Relaxed crystal structures

Li2CoCl4 (Cmmm), relaxed in r2SCAN:
{"group": "Cmmm", "cell": {"a": 7.232, "b": 10.199, "c": 3.604}, "sites": [["Li", "4e", 0.25, 0.25, 0], ["Co", "2c", 0.5, 0, 0.5], ["Cl", "4g", 0.271, 0, 0], ["Cl", "4j", 0, 0.2607, 0.5]]}

LiCo2F6 (P42/mnm), relaxed in r2SCAN:
{"group": "P4_2/mnm", "cell": {"a": 4.559, "c": 9.265}, "sites": [["Li", "2a", 0, 0, 0], ["Co", "4e", 0, 0, 0.334], ["F", "4f", 0.3075, 0.3075, 0], ["F", "8j", 0.299, 0.299, 0.3311]]}

LiCoFeO4 (Cm), relaxed in r2SCAN:
{"group": "Cm", "cell": {"a": 10.004, "b": 5.649, "c": 5.651, "beta": 124.64}, "sites": [["Fe", "2a", 0.13, 0, 0.13], ["Fe", "2a", 0.741, 0, -0.0019], ["Li", "2a", 0.358, 0, 0.8756], ["Li", "2a", 0.7482, 0, 0.5192], ["Co", "4b", 0.4959, 0.2431, 0.5059], ["O", "4b", 0.262, 0.2692, 0.2629], ["O", "4b", 0.2197, 0.27, 0.7542], ["O", "2a", -0.0064, 0, 0.7266], ["O", "2a", 0.9965, 0, 0.2738], ["O", "2a", 0.4916, 0, 0.2957], ["O", "2a", 0.4918, 0, 0.728]]}

LiCo3O4 (Pmn21), relaxed in r2SCAN:
{"group": "Pmn2_1", "cell": {"a": 6.257, "b": 5.504, "c": 5.104}, "sites": [["Li", "2a", 0.5, 0.8326, 0.998], ["Co", "2a", 0, 0.8295, 0.0032], ["Co", "4b", 0.2477, 0.3304, 1.0034], ["O", "4b", 0.2452, 0.6588, 0.8778], ["O", "2a", 0, 0.1581, 0.8873], ["O", "2a", 0.5, 0.1728, 0.8776]]}

ZnCo3O4 (Pmn21), relaxed in r2SCAN:
{"group": "Pmn2_1", "cell": {"a": 6.438, "b": 5.56, "c": 5.215}, "sites": [["Zn", "2a", 0.5, 0.8346, 0.998], ["Co", "2a", 0, 0.8319, -0.0052], ["Co", "4b", 0.2504, 0.3345, 0.9956], ["O", "4b", 0.2506, 0.6671, 0.8754], ["O", "2a", 0, 0.1651, 0.8769], ["O", "2a", 0.5, 0.1678, 0.8752]]}

LiCoPdF6 (P-31c), relaxed in r2SCAN:
{"group": "P-31c", "cell": {"a": 4.98, "c": 9.192}, "sites": [["Pd", "2b", 0, 0, 0], ["Li", "2c", "1/3", "2/3", 0.25], ["Co", "2d", "2/3", "1/3", 0.25], ["F", "12i", 0.3658, 0.0196, 0.1364]]}

LiAgCoF6 (C2/c), relaxed in r2SCAN:
{"group": "C2/c", "cell": {"a": 5.06, "b": 8.557, "c": 9.542, "beta": 94.67}, "sites": [["Ag", "4a", 0, 0, 0], ["Li", "4e", 0, 0.6559, 0.25], ["Co", "4e", 0, 0.3146, 0.25], ["F", "8f", 0.7848, 0.8079, 0.1451], ["F", "8f", 0.8277, 0.1655, 0.1384], ["F", "8f", 0.3534, 0.974, 0.138]]}

LiCoPdF6 (R3), relaxed in r2SCAN:
{"group": "R3", "cell": {"a": 5.107, "c": 14.403}, "sites": [["Pd", "3a", 0, 0, 0], ["Co", "3a", 0, 0, 0.5026], ["Li", "3a", 0, 0, 0.1967], ["F", "9b", 0.0435, 0.3304, 0.0992], ["F", "9b", 0.9763, 0.6456, 0.9144]]}

LiCoPdF6 (P42nm), relaxed in r2SCAN:
{"group": "P4_2nm", "cell": {"a": 4.715, "c": 9.372}, "sites": [["Li", "2a", 0, 0, 0], ["Pd", "2a", 0, 0, 0.336], ["Co", "2a", 0, 0, 0.6709], ["F", "4c", 0.3002, 0.3002, 0.0163], ["F", "4c", 0.3153, 0.3153, 0.331], ["F", "4c", 0.282, 0.282, 0.6648]]}

LiCoPdF6 (Cmmm), relaxed in r2SCAN:
{"group": "Cmmm", "cell": {"a": 6.543, "b": 6.753, "c": 9.416}, "sites": [["Li", "2a", 0, 0, 0], ["Li", "2c", 0.5, 0, 0.5], ["Co", "4k", 0, 0, 0.3372], ["Pd", "4l", 0, 0.5, 0.1723], ["F", "4g", 0.2924, 0, 0], ["F", "8o", 0.2869, 0, 0.3457], ["F", "4j", 0, 0.1901, 0.5], ["F", "8n", 0, 0.186, 0.1805]]}

LiCoPdF6 (C2/m), relaxed in r2SCAN:
{"group": "C2/m", "cell": {"a": 8.918, "b": 6.49, "c": 7.497, "beta": 108.21}, "sites": [["Li", "2a", 0, 0, 0], ["Li", "2c", 0, 0, 0.5], ["Co", "4i", 0.3398, 0, 0.3434], ["Pd", "4i", 0.3162, 0, 0.8228], ["F", "4i", 0.0922, 0, 0.7961], ["F", "4i", 0.7799, 0, 0.4917], ["F", "4i", 0.4528, 0, 0.1525], ["F", "4h", 0, 0.3062, 0.5], ["F", "8j", 0.1826, 0.1953, 0.1682]]}

LiCuCoF6 (P42nm), relaxed in r2SCAN:
{"group": "P4_2nm", "cell": {"a": 4.523, "c": 9.277}, "sites": [["Li", "2a", 0, 0, 0], ["Cu", "2a", 0, 0, 0.3349], ["Co", "2a", 0, 0, 0.6669], ["F", "4c", 0.3021, 0.3021, 1.0072], ["F", "4c", 0.296, 0.296, 0.329], ["F", "4c", 0.291, 0.291, 0.6677]]}
